Relaxed structures from a DFT study of an S vacancy near the interface of h-BN on monolayer MoS2

They can include metastable forms and reference structures, such as a clean host or a free molecule. Learned potentials proposed many of the starting structures, and made any amorphous part.

A periodic cell (B126Mo26N126S51, charge -3, net moment 1 μB), relaxed in r2SCAN+rVV10:
329
Lattice="11.4384 0 0 0 19.8119 0 0 0 16.3476" pbc="T T T"
S 1.405 6.91 1.317
S 0.911 0.19 1.501
S 9.273 0.964 1.5
S 6.167 1.724 1.533
S 0.1 3.304 1.521
S 8.347 3.994 1.539
S 10.419 6.226 1.523
S 9.808 9.285 1.531
S 6.631 10.05 1.55
S 8.838 12.334 1.514
S 5.734 13.089 1.509
S 2.666 13.85 1.52
S 11.026 14.614 1.497
S 7.938 15.392 1.49
S 4.854 16.163 1.491
S 1.782 16.924 1.49
S 10.141 17.692 1.484
S 7.057 18.472 1.49
S 3.97 19.238 1.499
S 3.097 2.551 1.551
S 5.197 4.772 1.61
S 7.465 7.026 1.57
S 4.366 7.773 1.647
S 3.482 10.749 1.586
S 0.516 11.509 1.55
Mo 0.508 5.136 3.039
Mo 11.133 7.955 3.045
Mo 6.178 14.891 3.045
Mo 3.1 15.655 3.049
Mo 0.019 16.415 3.039
Mo 8.376 17.183 3.036
Mo 5.296 17.949 3.042
Mo 2.214 18.706 3.049
Mo 10.585 19.474 3.041
Mo 7.506 0.431 3.055
Mo 4.41 1.184 3.082
Mo 1.373 1.946 3.076
Mo 9.714 2.739 3.056
Mo 6.608 3.475 3.114
Mo 8.758 5.743 3.138
Mo 7.981 8.798 3.089
Mo 4.876 9.577 3.136
Mo 10.177 11.104 3.084
Mo 7.078 11.851 3.072
Mo 3.987 12.595 3.087
Mo 0.902 13.364 3.076
Mo 9.261 14.13 3.052
Mo 3.513 4.206 3.236
Mo 5.734 6.521 3.156
Mo 2.626 7.275 3.242
Mo 1.766 10.337 3.229
S 0.895 0.162 4.609
S 9.282 0.945 4.596
S 6.18 1.672 4.629
S 0.049 3.274 4.585
S 10.585 6.265 4.628
S 9.775 9.286 4.603
S 6.677 10.088 4.645
S 8.832 12.364 4.624
S 5.753 13.128 4.618
S 2.666 13.888 4.616
S 11.017 14.651 4.607
S 7.936 15.408 4.596
S 4.859 16.169 4.596
S 1.775 16.924 4.597
S 10.137 17.691 4.588
S 7.061 18.456 4.594
S 3.974 19.2 4.608
S 3.091 2.396 4.684
S 8.389 3.941 4.659
S 5.316 4.731 4.712
S 2.195 5.505 4.724
S 7.51 7.061 4.684
S 4.48 7.822 4.747
S 1.327 8.544 4.724
S 3.572 10.858 4.695
S 0.441 11.639 4.683
B 2.711 0.726 7.932
N 4.074 1.196 7.949
N 1.622 1.669 7.949
B 8.431 10.629 7.945
B 2.712 13.931 7.936
N 4.074 14.404 7.944
N 1.622 14.876 7.947
B 4.347 15.819 7.947
B 1.894 16.291 7.941
N 3.257 16.763 7.939
B 3.529 18.178 7.937
N 2.439 19.122 7.933
B 5.163 0.253 7.962
N 8.975 0.252 8.013
N 6.525 0.724 7.992
B 0.26 1.198 7.953
B 9.248 1.668 7.972
B 6.796 2.14 7.969
N 10.609 2.14 7.964
B 4.346 2.614 7.967
N 8.158 2.611 7.971
B 1.895 3.086 7.975
N 5.708 3.084 7.979
N 3.257 3.557 8.003
B 10.883 3.557 7.965
N 0.806 4.028 8.005
B 8.431 4.028 7.958
B 5.979 4.501 7.994
N 9.794 4.499 7.971
N 7.341 4.971 7.983
B 1.08 5.443 8.046
B 10.068 5.915 7.989
B 7.614 6.387 7.988
N 11.428 6.385 8.049
N 8.977 6.857 7.988
N 6.524 7.329 8.033
B 9.249 8.272 7.978
B 6.796 8.743 7.997
N 10.611 8.743 8.015
N 8.158 9.215 7.967
N 5.706 9.687 8.018
B 10.883 10.157 7.985
N 0.806 10.629 8.014
B 5.979 11.1 7.97
N 9.794 11.102 7.954
B 3.528 11.571 7.986
N 7.342 11.574 7.951
B 1.077 12.043 7.97
N 4.89 12.045 7.973
N 2.439 12.516 7.965
B 10.066 12.517 7.956
B 7.615 12.989 7.957
N 11.427 12.989 7.968
B 5.163 13.459 7.951
N 8.976 13.462 7.975
N 6.526 13.933 7.974
B 0.26 14.404 7.963
B 9.248 14.876 8
B 6.798 15.347 7.995
N 10.609 15.349 8.004
N 8.159 15.82 8.033
N 5.709 16.291 7.992
B 10.881 16.764 8.001
N 0.804 17.235 7.972
B 8.431 17.235 8.037
B 5.981 17.706 7.996
N 9.792 17.707 8.039
N 7.342 18.177 8.038
N 4.891 18.649 7.969
B 1.076 18.651 7.952
B 10.064 19.122 8.006
B 7.614 19.593 8.011
N 11.425 19.593 7.978
B 3.529 4.973 8.052
N 4.89 5.443 8.061
N 2.44 5.914 8.107
B 5.162 6.859 8.066
B 2.712 7.329 8.114
B 0.263 7.8 8.053
N 4.073 7.801 8.12
N 1.623 8.272 8.114
B 4.345 9.214 8.061
B 1.895 9.685 8.058
N 3.256 10.158 8.058
N 5.158 0.254 11.246
B 8.971 0.255 11.242
N 2.707 0.726 11.25
B 6.52 0.726 11.248
N 0.256 1.198 11.249
B 8.971 13.462 11.247
N 2.707 13.934 11.248
B 6.519 13.934 11.245
N 0.256 14.405 11.243
B 4.068 14.405 11.245
B 1.617 14.877 11.242
N 9.243 14.877 11.239
N 6.792 15.349 11.236
B 10.605 15.349 11.238
N 4.34 15.821 11.237
B 8.154 15.821 11.235
N 1.89 16.292 11.236
B 5.702 16.292 11.235
B 3.251 16.764 11.236
N 10.877 16.764 11.234
B 0.8 17.236 11.235
N 8.426 17.236 11.232
N 5.975 17.708 11.234
B 9.788 17.708 11.234
N 3.523 18.179 11.237
B 7.337 18.18 11.235
N 1.073 18.651 11.237
B 4.885 18.651 11.239
B 2.434 19.123 11.241
N 10.06 19.123 11.237
N 7.609 19.595 11.24
B 11.422 19.595 11.241
B 4.068 1.198 11.254
B 1.617 1.67 11.255
N 9.243 1.67 11.251
N 6.792 2.141 11.259
B 10.604 2.142 11.255
N 4.341 2.612 11.267
B 8.153 2.613 11.26
N 1.889 3.084 11.268
B 5.702 3.085 11.27
B 3.251 3.557 11.275
N 10.877 3.556 11.266
B 0.8 4.028 11.274
N 8.426 4.028 11.27
N 5.975 4.499 11.281
B 9.787 4.5 11.272
N 3.523 4.971 11.288
B 7.336 4.971 11.278
N 1.072 5.443 11.285
B 4.885 5.443 11.289
B 2.434 5.915 11.29
N 10.059 5.915 11.279
N 7.609 6.386 11.283
B 11.421 6.386 11.284
N 5.158 6.858 11.293
B 8.97 6.858 11.28
N 2.706 7.33 11.296
B 6.519 7.33 11.287
N 0.255 7.801 11.286
B 4.068 7.801 11.293
B 1.617 8.273 11.289
N 9.242 8.273 11.279
N 6.792 8.745 11.283
B 10.604 8.745 11.28
N 4.341 9.217 11.288
B 8.153 9.216 11.276
N 1.889 9.689 11.284
B 5.702 9.688 11.281
B 3.251 10.16 11.281
N 10.877 10.16 11.273
B 0.8 10.631 11.274
N 8.426 10.632 11.268
N 5.975 11.104 11.269
B 9.787 11.103 11.265
N 3.524 11.576 11.269
B 7.336 11.575 11.262
N 1.073 12.047 11.263
B 4.885 12.047 11.263
B 2.434 12.518 11.26
N 10.06 12.518 11.255
N 7.609 12.99 11.251
B 11.422 12.99 11.253
N 5.158 13.462 11.25
N 8.148 15.822 14.429
B 8.419 17.237 14.421
N 9.781 17.709 14.417
N 7.33 18.18 14.423
B 5.152 0.255 14.534
N 8.963 0.254 14.466
N 6.513 0.725 14.511
B 0.249 1.199 14.542
B 9.236 1.67 14.529
N 10.598 2.141 14.539
N 3.246 3.558 14.544
N 0.795 4.029 14.533
B 3.518 4.973 14.534
B 1.067 5.445 14.525
N 4.879 5.445 14.53
N 2.429 5.916 14.505
N 11.416 6.387 14.51
B 5.15 6.86 14.533
B 2.7 7.331 14.507
N 6.512 7.332 14.548
B 0.25 7.802 14.522
N 4.061 7.803 14.499
N 1.611 8.275 14.496
N 10.599 8.745 14.535
B 4.333 9.217 14.523
B 1.883 9.688 14.518
N 5.695 9.69 14.543
N 3.244 10.161 14.51
N 0.794 10.632 14.529
B 3.517 11.574 14.549
B 7.603 12.992 14.544
N 11.415 12.992 14.544
B 5.152 13.462 14.548
N 8.964 13.465 14.52
N 6.514 13.936 14.514
B 0.248 14.407 14.527
N 4.063 14.407 14.542
N 1.61 14.879 14.537
B 9.236 14.879 14.476
B 6.787 15.35 14.475
N 10.598 15.351 14.47
B 4.335 15.821 14.523
B 1.882 16.294 14.529
N 5.697 16.293 14.47
N 3.245 16.765 14.525
B 10.869 16.766 14.462
N 0.792 17.237 14.491
B 5.969 17.708 14.469
B 3.518 18.18 14.534
B 1.065 18.652 14.518
N 4.88 18.651 14.505
N 2.427 19.123 14.544
B 10.053 19.123 14.462
B 7.602 19.595 14.469
N 11.414 19.595 14.498
B 2.7 0.727 14.566
N 4.063 1.198 14.563
N 1.611 1.67 14.559
B 6.785 2.142 14.554
B 4.334 2.615 14.569
N 8.147 2.612 14.552
B 1.884 3.087 14.556
N 5.696 3.086 14.564
B 10.872 3.558 14.558
B 8.42 4.029 14.578
B 5.968 4.502 14.569
N 9.782 4.5 14.561
N 7.33 4.973 14.572
B 10.055 5.916 14.556
B 7.602 6.388 14.574
N 8.964 6.859 14.563
B 9.238 8.274 14.57
B 6.785 8.746 14.566
N 8.147 9.218 14.578
B 10.871 10.16 14.555
B 8.42 10.633 14.585
B 5.968 11.104 14.566
N 9.782 11.105 14.568
N 7.33 11.577 14.572
B 1.066 12.046 14.554
N 4.878 12.048 14.551
N 2.427 12.519 14.551
B 10.054 12.52 14.555
B 2.7 13.934 14.559

A periodic cell (B126Mo26N126S51, charge -2), relaxed in r2SCAN+rVV10:
329
Lattice="11.4384 0 0 0 19.8119 0 0 0 16.3476" pbc="T T T"
S 1.059 0.303 1.487
S 9.422 1.069 1.491
S 6.336 1.837 1.488
S 3.244 2.625 1.495
S 0.181 3.388 1.52
S 8.55 4.136 1.512
S 5.449 4.907 1.513
S 4.552 7.994 1.54
S 3.719 10.877 1.541
S 5.919 13.212 1.53
S 2.831 13.964 1.518
S 11.2 14.716 1.513
S 8.113 15.504 1.506
S 5.024 16.276 1.496
S 1.945 17.038 1.49
S 10.308 17.802 1.49
S 7.221 18.578 1.485
S 4.135 19.352 1.483
S 2.349 5.788 1.577
S 10.785 6.484 1.581
S 7.671 7.181 1.555
S 9.957 9.392 1.605
S 6.817 10.194 1.567
S 0.689 11.579 1.592
S 9.019 12.441 1.554
Mo 7.656 0.55 3.037
Mo 4.569 1.326 3.035
Mo 1.494 2.082 3.048
Mo 0.19 16.528 3.046
Mo 8.543 17.304 3.043
Mo 5.457 18.074 3.038
Mo 2.378 18.833 3.035
Mo 10.74 19.593 3.039
Mo 9.859 2.839 3.059
Mo 6.775 3.61 3.051
Mo 3.689 4.399 3.067
Mo 0.598 5.149 3.109
Mo 8.983 5.891 3.103
Mo 5.896 6.666 3.091
Mo 2.846 7.565 3.148
Mo 8.125 8.935 3.133
Mo 5.059 9.702 3.139
Mo 10.32 11.18 3.134
Mo 7.249 11.975 3.107
Mo 4.158 12.719 3.087
Mo 1.087 13.461 3.084
Mo 9.437 14.247 3.075
Mo 6.349 15.016 3.062
Mo 3.266 15.773 3.05
Mo 2.055 10.342 3.158
Mo 11.177 8.155 3.26
S 1.061 0.29 4.591
S 9.416 1.049 4.596
S 6.331 1.821 4.59
S 3.255 2.597 4.598
S 0.177 3.332 4.624
S 8.525 4.092 4.621
S 5.452 4.869 4.613
S 2.388 5.673 4.642
S 5.912 13.257 4.638
S 2.834 14.003 4.62
S 11.205 14.755 4.619
S 8.109 15.535 4.612
S 5.02 16.3 4.601
S 1.946 17.054 4.595
S 10.307 17.811 4.594
S 7.217 18.584 4.591
S 4.134 19.353 4.586
S 10.712 6.35 4.709
S 7.654 7.144 4.659
S 4.603 7.911 4.692
S 9.848 9.45 4.728
S 6.817 10.214 4.688
S 3.729 10.98 4.695
S 0.673 11.691 4.663
S 9.008 12.493 4.661
S 1.504 8.677 4.753
B 5.1 0.225 7.932
B 2.649 0.698 7.901
N 6.461 0.696 7.949
B 0.197 1.169 7.918
N 4.011 1.169 7.913
N 1.56 1.641 7.915
B 9.185 1.64 7.936
B 6.734 2.113 7.93
N 10.547 2.112 7.936
B 4.282 2.586 7.936
N 8.095 2.584 7.932
N 5.644 3.056 7.939
B 8.369 4 7.942
B 1.832 16.262 7.941
N 3.194 16.734 7.944
N 0.741 17.206 7.946
B 3.466 18.149 7.926
B 1.014 18.621 7.918
N 2.376 19.093 7.9
N 11.362 19.565 7.928
N 8.912 0.224 7.968
B 1.832 3.058 7.96
N 3.194 3.529 7.98
B 10.82 3.529 7.963
N 0.743 4 8.004
B 5.916 4.473 7.962
N 9.731 4.471 7.974
B 3.465 4.944 8.027
N 7.278 4.943 7.958
N 4.827 5.415 8.019
B 10.004 5.887 8.01
B 7.551 6.359 7.979
B 5.099 6.83 8.032
N 8.914 6.829 8.002
N 6.46 7.301 8.007
B 9.186 8.244 8.008
B 6.734 8.716 7.996
B 4.282 9.187 8.045
N 8.096 9.187 7.991
N 5.643 9.659 8.011
B 10.82 10.129 8.024
N 0.743 10.601 8.038
B 8.369 10.602 7.988
B 5.917 11.073 7.993
N 9.73 11.074 8.002
B 3.466 11.544 8
N 7.279 11.547 7.993
B 1.014 12.016 7.991
N 4.828 12.017 7.996
N 2.377 12.488 7.982
B 10.002 12.489 7.999
B 7.552 12.961 8.011
N 11.364 12.961 7.992
B 5.101 13.432 7.993
N 8.913 13.434 8.025
B 2.649 13.903 7.961
N 6.463 13.905 8.026
B 0.197 14.376 7.978
N 4.012 14.376 7.979
N 1.559 14.848 7.957
B 9.185 14.848 8.031
B 6.735 15.319 8.035
N 10.546 15.321 8.011
B 4.284 15.79 7.976
N 5.645 16.263 8.02
B 10.818 16.735 7.987
B 8.367 17.206 8.034
B 5.917 17.677 7.999
N 9.729 17.678 8.012
N 7.278 18.149 8.024
N 4.828 18.62 7.954
B 10.001 19.093 7.966
B 7.55 19.564 7.977
B 1.016 5.415 8.056
N 2.377 5.885 8.093
N 11.365 6.357 8.076
B 2.648 7.301 8.101
B 0.199 7.772 8.083
N 4.01 7.772 8.084
N 1.559 8.243 8.123
N 10.548 8.714 8.051
B 1.831 9.657 8.066
N 3.193 10.13 8.05
N 8.096 15.792 8.058
N 5.104 0.221 11.22
B 8.917 0.222 11.223
N 2.653 0.693 11.222
B 6.466 0.693 11.223
N 0.202 1.165 11.225
B 4.014 1.165 11.224
B 1.563 1.637 11.228
N 9.189 1.637 11.227
N 6.738 2.108 11.228
B 10.55 2.109 11.232
N 4.287 2.58 11.232
B 8.1 2.58 11.234
N 1.836 3.051 11.24
B 5.648 3.052 11.237
B 3.197 3.524 11.244
N 10.823 3.523 11.246
N 8.372 3.995 11.248
N 4.286 15.788 11.245
B 8.1 15.787 11.246
N 1.835 16.259 11.241
B 5.648 16.259 11.24
B 3.197 16.731 11.236
N 10.823 16.731 11.238
B 0.746 17.203 11.233
N 8.372 17.203 11.233
N 5.92 17.675 11.228
B 9.734 17.675 11.231
N 3.469 18.146 11.225
B 7.283 18.146 11.227
N 1.019 18.618 11.224
B 4.831 18.618 11.223
B 2.38 19.09 11.223
N 10.006 19.09 11.223
N 7.555 19.562 11.222
B 11.368 19.562 11.223
B 0.746 3.996 11.253
N 5.921 4.466 11.252
B 9.733 4.467 11.257
N 3.47 4.938 11.262
B 7.282 4.939 11.259
N 1.018 5.41 11.274
B 4.831 5.41 11.266
B 2.38 5.882 11.278
N 10.005 5.882 11.278
N 7.555 6.353 11.276
B 11.367 6.354 11.286
N 5.104 6.825 11.282
B 8.916 6.825 11.285
N 2.652 7.297 11.296
B 6.465 7.297 11.284
N 0.201 7.769 11.303
B 4.014 7.769 11.293
B 1.563 8.24 11.303
N 9.188 8.24 11.299
N 6.738 8.712 11.294
B 10.55 8.712 11.304
N 4.287 9.184 11.299
B 8.099 9.183 11.298
N 1.835 9.656 11.309
B 5.648 9.655 11.296
B 3.197 10.127 11.302
N 10.823 10.127 11.306
B 0.746 10.599 11.304
N 8.372 10.599 11.298
N 5.921 11.071 11.293
B 9.733 11.07 11.298
N 3.469 11.543 11.294
B 7.282 11.542 11.29
N 1.018 12.014 11.293
B 4.831 12.014 11.286
B 2.38 12.485 11.286
N 10.006 12.486 11.287
N 7.555 12.957 11.278
B 11.368 12.957 11.282
N 5.103 13.429 11.272
B 8.917 13.429 11.274
N 2.652 13.901 11.269
B 6.465 13.9 11.267
N 0.202 14.372 11.264
B 4.014 14.372 11.261
B 1.563 14.844 11.258
N 9.189 14.844 11.258
N 6.738 15.316 11.25
B 10.551 15.316 11.253
N 8.102 15.783 14.43
B 8.374 17.198 14.427
N 9.735 17.67 14.44
N 7.284 18.141 14.42
B 5.106 0.216 14.504
N 8.918 0.216 14.475
B 2.655 0.689 14.536
N 6.468 0.687 14.49
B 0.203 1.161 14.527
N 4.017 1.16 14.524
N 1.566 1.633 14.529
B 9.191 1.631 14.518
B 6.74 2.104 14.524
N 10.553 2.104 14.523
B 4.288 2.577 14.518
N 8.101 2.575 14.532
B 1.838 3.049 14.508
N 5.65 3.048 14.522
N 3.2 3.52 14.49
B 10.826 3.52 14.525
N 0.75 3.991 14.493
B 5.922 4.464 14.531
N 9.737 4.462 14.536
B 3.472 4.936 14.486
B 1.022 5.407 14.495
N 4.833 5.407 14.497
N 2.383 5.878 14.471
B 10.01 5.878 14.548
N 11.371 6.349 14.514
B 5.105 6.822 14.526
B 2.655 7.293 14.515
N 4.016 7.765 14.511
B 5.107 13.425 14.548
N 8.919 13.427 14.533
N 6.469 13.898 14.508
N 4.018 14.369 14.539
B 9.191 14.84 14.486
B 6.741 15.311 14.463
N 10.552 15.313 14.492
B 4.29 15.783 14.507
B 1.838 16.255 14.535
N 5.652 16.255 14.451
N 3.2 16.727 14.518
B 10.824 16.727 14.483
N 0.747 17.199 14.511
B 5.923 17.669 14.45
B 3.472 18.141 14.517
B 1.02 18.613 14.525
N 4.834 18.613 14.483
N 2.382 19.085 14.536
B 10.007 19.085 14.477
B 7.556 19.556 14.463
N 11.368 19.557 14.511
B 8.375 3.991 14.551
N 7.285 4.934 14.551
B 7.557 6.35 14.571
N 8.92 6.82 14.572
N 6.467 7.293 14.561
B 0.204 7.764 14.555
N 1.566 8.236 14.555
B 9.192 8.236 14.595
B 6.74 8.708 14.594
N 10.554 8.707 14.575
B 4.288 9.179 14.557
N 8.102 9.179 14.611
B 1.838 9.651 14.572
N 5.65 9.652 14.581
N 3.199 10.123 14.559
B 10.826 10.122 14.596
N 0.748 10.594 14.58
B 8.375 10.595 14.613
B 5.923 11.067 14.593
N 9.736 11.067 14.603
B 3.472 11.537 14.583
N 7.285 11.54 14.594
B 1.02 12.009 14.593
N 4.834 12.011 14.574
N 2.383 12.482 14.587
B 10.008 12.482 14.58
B 7.558 12.954 14.551
N 11.37 12.954 14.577
B 2.655 13.896 14.572
B 0.203 14.369 14.55
N 1.565 14.841 14.554

A periodic cell (B126Mo26N126S51, charge -2), relaxed in r2SCAN+rVV10:
329
Lattice="11.4384 0 0 0 19.8119 0 0 0 16.3476" pbc="T T T"
S 1.701 0.598 1.489
S 10.052 1.367 1.485
S 6.96 2.161 1.495
S 3.902 2.919 1.519
S 0.832 3.666 1.509
S 9.162 4.442 1.51
S 8.267 7.527 1.534
S 7.438 10.408 1.534
S 1.3 11.976 1.545
S 9.64 12.746 1.522
S 6.553 13.495 1.51
S 3.478 14.252 1.505
S 0.393 15.041 1.499
S 8.749 15.811 1.49
S 5.666 16.573 1.485
S 2.584 17.338 1.485
S 10.94 18.11 1.481
S 7.857 18.885 1.48
S 4.777 19.649 1.486
S 6.066 5.32 1.573
S 3.07 6.013 1.576
S 11.392 6.714 1.551
S 2.242 8.921 1.599
S 10.537 9.727 1.56
S 4.41 11.109 1.585
Mo 11.373 0.08 3.034
Mo 8.288 0.859 3.034
Mo 5.212 1.615 3.048
Mo 10.492 3.142 3.048
Mo 6.989 15.305 3.044
Mo 3.908 16.062 3.041
Mo 0.822 16.837 3.039
Mo 9.179 17.606 3.034
Mo 6.098 18.366 3.033
Mo 3.018 19.125 3.037
Mo 2.139 2.369 3.057
Mo 7.406 3.935 3.066
Mo 4.317 4.681 3.106
Mo 1.266 5.422 3.099
Mo 9.613 6.2 3.087
Mo 6.559 7.1 3.139
Mo 0.408 8.468 3.127
Mo 8.777 9.236 3.132
Mo 2.603 10.713 3.125
Mo 10.97 11.509 3.098
Mo 7.879 12.251 3.08
Mo 4.806 12.993 3.076
Mo 1.717 13.782 3.067
Mo 10.07 14.55 3.054
Mo 5.776 9.876 3.154
Mo 3.462 7.683 3.254
S 1.694 0.577 4.594
S 10.048 1.351 4.588
S 6.972 2.133 4.597
S 3.897 2.864 4.623
S 0.806 3.622 4.619
S 9.168 4.405 4.611
S 6.105 5.211 4.638
S 9.635 12.79 4.63
S 6.556 13.534 4.613
S 3.483 14.29 4.611
S 0.389 15.069 4.605
S 8.745 15.832 4.596
S 5.667 16.586 4.59
S 2.584 17.343 4.589
S 10.936 18.113 4.588
S 7.856 18.884 4.583
S 4.779 19.634 4.59
S 2.997 5.882 4.706
S 11.374 6.679 4.654
S 8.315 7.446 4.684
S 5.222 8.21 4.747
S 2.133 8.983 4.72
S 10.538 9.748 4.679
S 7.45 10.511 4.689
S 4.391 11.223 4.656
S 1.288 12.028 4.651
B 4.924 0.128 7.923
N 8.738 0.129 7.925
B 2.473 0.601 7.931
N 6.286 0.6 7.923
N 3.835 1.072 7.929
B 6.559 2.017 7.938
B 4.107 2.489 7.944
N 5.47 2.959 7.948
N 10.37 15.222 7.936
B 10.643 16.637 7.91
N 0.567 17.109 7.911
B 8.191 17.109 7.941
N 9.553 17.581 7.908
B 3.29 18.052 7.946
N 7.102 18.053 7.946
B 0.84 18.525 7.908
N 2.201 18.996 7.923
B 9.826 18.997 7.908
B 7.375 19.468 7.923
N 11.189 19.47 7.913
B 0.022 1.074 7.954
N 1.384 1.545 7.967
B 9.011 1.545 7.96
N 10.372 2.016 7.996
N 7.922 2.487 7.977
B 1.656 2.961 8.002
N 3.017 3.431 7.991
B 10.644 3.431 8.04
B 8.194 3.903 8.012
B 5.742 4.375 7.97
B 3.29 4.847 8.004
N 7.104 4.845 8.008
N 4.652 5.317 7.988
B 7.376 6.26 8.015
B 4.925 6.733 7.989
B 2.473 7.204 8.025
N 6.287 7.203 8.002
B 0.022 7.674 8.044
N 3.835 7.676 8.003
N 1.383 8.146 8.034
B 9.01 8.146 8.022
B 6.559 8.619 8
N 10.371 8.618 8.025
B 4.108 9.091 8.002
N 7.921 9.09 8.008
B 1.657 9.562 8.002
N 5.47 9.564 8.014
N 3.019 10.035 8.014
B 10.644 10.033 7.989
N 0.567 10.505 7.991
B 8.192 10.506 8
B 5.741 10.978 8.031
N 9.554 10.978 7.987
B 3.292 11.449 8.024
N 7.103 11.451 8.033
B 0.841 11.92 7.981
N 2.202 12.393 8.017
B 9.826 12.392 7.973
B 7.375 12.865 8.028
N 11.189 12.864 7.967
N 8.736 13.337 7.997
B 2.475 13.807 8.013
B 0.023 14.278 7.951
N 1.385 14.75 7.975
B 9.008 14.751 7.968
B 6.557 15.222 8.025
B 4.107 15.693 8.021
N 7.919 15.695 7.987
B 1.657 16.165 7.951
N 5.468 16.166 8.026
N 3.018 16.637 7.982
B 5.74 17.58 7.97
N 4.652 18.524 7.95
N 0.567 3.902 8.06
N 9.555 4.373 8.063
B 0.839 5.318 8.066
N 2.2 5.789 8.052
B 9.827 5.788 8.066
N 11.188 6.26 8.085
N 8.738 6.731 8.051
N 4.653 11.922 8.059
B 4.925 13.336 8.06
N 6.286 13.809 8.062
N 3.835 14.28 8.055
N 4.923 0.128 11.226
B 8.735 0.129 11.224
N 2.472 0.6 11.228
B 6.284 0.601 11.229
N 0.02 1.071 11.228
B 3.833 1.072 11.232
B 1.382 1.544 11.234
N 9.008 1.543 11.232
N 6.556 2.015 11.239
B 10.369 2.016 11.236
N 4.106 2.487 11.245
B 7.918 2.487 11.242
N 1.655 2.958 11.247
N 10.642 3.43 11.25
N 0.02 14.279 11.248
B 1.382 14.751 11.244
N 9.008 14.751 11.244
N 6.557 15.223 11.241
B 10.369 15.223 11.239
N 4.105 15.695 11.237
B 7.918 15.694 11.236
N 1.654 16.166 11.231
B 5.467 16.166 11.234
B 3.016 16.638 11.229
N 10.642 16.638 11.227
B 0.565 17.11 11.226
N 8.191 17.11 11.226
N 5.74 17.582 11.225
B 9.552 17.582 11.224
N 3.289 18.053 11.223
B 7.101 18.053 11.224
N 0.838 18.525 11.221
B 4.65 18.525 11.224
B 2.199 18.997 11.223
N 9.825 18.997 11.221
N 7.374 19.469 11.223
B 11.187 19.469 11.222
B 5.467 2.959 11.251
B 3.016 3.431 11.256
B 0.565 3.902 11.257
N 8.19 3.902 11.258
N 5.739 4.373 11.269
B 9.552 4.374 11.261
N 3.288 4.845 11.274
B 7.101 4.846 11.271
N 0.837 5.317 11.273
B 4.65 5.317 11.28
B 2.199 5.789 11.281
N 9.824 5.789 11.276
N 7.373 6.26 11.287
B 11.186 6.261 11.28
N 4.922 6.732 11.296
B 8.735 6.732 11.286
N 2.471 7.204 11.295
B 6.284 7.204 11.296
N 0.02 7.676 11.29
B 3.833 7.676 11.299
B 1.382 8.147 11.295
N 9.008 8.147 11.293
N 6.556 8.619 11.301
B 10.369 8.619 11.291
N 4.105 9.091 11.303
B 7.918 9.09 11.296
N 1.654 9.563 11.295
B 5.467 9.562 11.3
B 3.016 10.034 11.296
N 10.642 10.034 11.288
B 0.565 10.505 11.287
N 8.191 10.506 11.289
N 5.739 10.977 11.291
B 9.552 10.977 11.282
N 3.288 11.449 11.285
B 7.101 11.449 11.283
N 0.837 11.921 11.275
B 4.65 11.921 11.28
B 2.199 12.392 11.272
N 9.825 12.393 11.269
N 7.374 12.864 11.267
B 11.186 12.864 11.264
N 4.922 13.336 11.263
B 8.735 13.335 11.26
N 2.471 13.808 11.255
B 6.284 13.807 11.257
B 3.833 14.279 11.252
B 10.638 3.431 14.447
N 0.56 3.902 14.443
N 9.548 4.372 14.45
N 6.28 13.806 14.449
N 3.829 14.277 14.439
B 6.551 15.22 14.448
B 4.101 15.691 14.441
N 5.462 16.164 14.427
B 4.917 0.126 14.525
N 8.731 0.127 14.511
B 2.466 0.599 14.518
N 6.28 0.598 14.526
B 0.016 1.072 14.491
N 3.828 1.07 14.529
N 1.377 1.543 14.487
B 9.004 1.543 14.491
B 6.553 2.014 14.534
N 10.366 2.015 14.457
B 4.1 2.487 14.542
N 7.915 2.486 14.496
B 1.649 2.959 14.484
N 5.463 2.957 14.549
N 3.011 3.43 14.515
B 8.187 3.901 14.499
N 7.098 4.843 14.545
B 0.833 5.317 14.484
N 2.193 5.788 14.53
B 9.82 5.788 14.487
N 11.181 6.259 14.481
N 8.731 6.729 14.532
B 0.016 7.673 14.544
N 7.097 11.449 14.55
N 4.647 11.92 14.522
N 2.196 12.392 14.53
B 7.368 12.863 14.51
B 4.918 13.334 14.469
N 8.73 13.335 14.52
B 2.469 13.805 14.493
B 0.017 14.277 14.538
N 1.379 14.749 14.502
B 9.002 14.749 14.514
N 10.364 15.221 14.532
N 7.912 15.693 14.474
B 1.651 16.163 14.502
N 3.012 16.635 14.464
B 10.637 16.636 14.537
N 0.561 17.108 14.53
B 8.185 17.107 14.502
B 5.734 17.578 14.471
N 9.547 17.58 14.53
B 3.284 18.05 14.494
N 7.096 18.051 14.49
B 0.833 18.523 14.528
N 4.645 18.522 14.489
N 2.195 18.995 14.515
B 9.82 18.996 14.526
B 7.369 19.466 14.516
N 11.182 19.468 14.521
B 5.735 4.373 14.57
B 3.283 4.845 14.551
N 4.645 5.315 14.586
B 7.37 6.259 14.573
B 4.918 6.73 14.624
B 2.466 7.202 14.586
N 6.28 7.202 14.621
N 3.828 7.674 14.628
N 1.377 8.145 14.573
B 9.003 8.145 14.569
B 6.553 8.618 14.622
N 10.365 8.617 14.559
B 4.101 9.09 14.629
N 7.914 9.089 14.589
B 1.65 9.561 14.598
N 5.463 9.562 14.623
N 3.012 10.034 14.599
B 10.637 10.032 14.587
N 0.561 10.505 14.586
B 8.186 10.504 14.584
B 5.735 10.976 14.573
N 9.548 10.977 14.578
B 3.285 11.448 14.558
B 0.834 11.919 14.569
B 9.82 12.391 14.563
N 11.182 12.863 14.557
